Relaxed structures from a DFT study of a free-standing (01-12) film of 8 cation layers cut from α (corundum, R-3c) Al2O3; indexed on a 4.8 × 4.8 × 13.0 Å cell, with 2 HF taken up on each face per 24 Å² cell

They can include metastable forms, forms that only their symmetry keeps from distorting, and reference structures, such as a clean host or a free molecule. Many lattices were held, and may come from another functional. Learned potentials proposed many of the starting structures, and made any amorphous part.

A film (16 Al, 4 F, 4 H and 24 O atoms), relaxed in r2SCAN+rVV10:
48
Lattice="4.7496 0 0 0 5.1177 0 0 0 29" pbc="T T F"
F 0.729 2.198 6.982
F 1.614 4.757 6.981
H 2.569 2.48 7.46
H 4.523 5.039 7.459
O 3.998 0.281 8.211
O 3.094 2.84 8.211
Al 0.042 2.057 8.511
Al 2.301 4.616 8.511
O 1.446 0.958 9.302
O 0.897 3.517 9.303
Al 2.354 2.395 10.019
Al 4.738 4.953 10.018
O 4.003 1.612 10.333
O 3.089 4.171 10.333
O 1.628 2.486 11.708
O 0.715 5.045 11.708
Al 4.728 1.716 12.048
Al 2.365 4.275 12.048
O 3.279 0.603 12.757
O 3.814 3.161 12.757
Al 2.355 2.046 13.472
Al 4.737 4.605 13.472
O 0.709 1.278 13.829
O 1.634 3.837 13.829
O 3.084 2.129 15.171
O 4.009 4.688 15.171
Al 4.73 1.362 15.527
Al 2.363 3.92 15.527
O 1.44 0.246 16.243
O 0.904 2.805 16.243
Al 2.354 1.692 16.952
Al 4.74 4.25 16.952
O 4.003 0.922 17.292
O 3.09 3.48 17.292
O 1.629 1.795 18.667
O 0.715 4.354 18.667
Al 4.73 1.013 18.982
Al 2.364 3.572 18.982
O 3.821 2.449 19.697
O 3.272 5.008 19.698
Al 2.417 1.35 20.488
Al 4.676 3.909 20.489
O 0.72 0.567 20.789
O 1.624 3.126 20.789
H 0.194 0.927 21.54
H 2.149 3.486 21.541
F 3.105 1.209 22.017
F 3.99 3.768 22.019

A film (16 Al, 4 F, 4 H and 24 O atoms), relaxed in r2SCAN+rVV10:
48
Lattice="4.7496 0 0 0 5.1177 0 0 0 29.4" pbc="T T F"
H 1.166 0.262 6.992
H 1.251 3.788 7.057
O 1.752 4.63 7.201
F 0.66 2.215 7.278
F 3.213 2.885 8.634
O 4.032 0.32 8.69
Al 0.069 1.979 8.897
Al 2.444 4.69 8.959
O 1.511 0.994 9.647
O 1 3.51 9.618
Al 0.017 4.951 10.347
Al 2.388 2.414 10.445
O 3.12 4.176 10.748
O 4.047 1.678 10.753
O 1.652 2.496 12.109
O 0.742 5.053 12.068
Al 0.003 1.725 12.441
Al 2.387 4.291 12.45
O 3.305 0.614 13.153
O 3.838 3.172 13.163
Al 2.383 2.057 13.868
Al 0.01 4.615 13.86
O 0.736 1.283 14.217
O 1.656 3.85 14.221
O 3.108 2.14 15.565
O 4.033 4.7 15.563
Al 0.005 1.371 15.918
Al 2.387 3.933 15.92
O 1.464 0.257 16.635
O 0.928 2.816 16.633
Al 2.378 1.703 17.344
Al 0.014 4.261 17.344
O 4.028 0.932 17.684
O 3.114 3.492 17.684
O 1.653 1.806 19.059
O 0.739 4.364 19.059
Al 0.005 1.023 19.373
Al 2.388 3.583 19.373
O 3.846 2.46 20.089
O 3.297 5.019 20.089
Al 2.442 1.361 20.88
Al 4.701 3.919 20.88
O 0.744 0.578 21.181
O 1.649 3.137 21.181
H 0.219 0.938 21.932
H 2.175 3.497 21.932
F 3.131 1.219 22.408
F 4.012 3.778 22.408

A film (16 Al, 4 F, 4 H and 24 O atoms), relaxed in r2SCAN+rVV10:
48
Lattice="4.7496 0 0 0 5.1177 0 0 0 29.5" pbc="T T F"
F 0.748 2.205 6.985
F 1.627 4.764 6.985
H 2.583 2.487 7.461
H 4.541 5.046 7.46
O 4.014 0.288 8.211
O 3.109 2.847 8.211
Al 0.057 2.064 8.513
Al 2.317 4.623 8.513
O 1.462 0.965 9.304
O 0.912 3.524 9.303
Al 2.37 2.402 10.018
Al 0.004 4.96 10.018
O 4.019 1.62 10.333
O 3.105 4.179 10.333
O 1.644 2.493 11.708
O 0.73 5.052 11.708
Al 4.744 1.723 12.047
Al 2.38 4.283 12.048
O 3.294 0.61 12.758
O 3.829 3.169 12.756
Al 2.371 2.055 13.473
Al 0.003 4.611 13.471
O 0.724 1.286 13.826
O 1.649 3.843 13.828
O 3.103 2.144 15.175
O 4.022 4.693 15.17
Al 0 1.367 15.524
Al 2.376 3.931 15.531
O 1.454 0.254 16.228
O 0.921 2.812 16.239
Al 2.371 1.703 16.946
Al 0.004 4.251 16.945
O 4.016 0.928 17.282
O 3.105 3.494 17.326
O 1.664 1.74 18.631
O 0.732 4.37 18.649
Al 0.005 1.002 18.945
Al 2.379 3.611 19.047
O 3.882 2.426 19.736
O 3.365 5.041 19.79
Al 2.426 1.455 20.436
Al 0.051 3.832 20.49
O 1.658 3.095 20.689
F 0.853 0.553 20.768
F 4.182 3.872 22.116
O 3.061 1.22 22.203
H 3.56 0.385 22.365
H 3.554 2.002 22.515
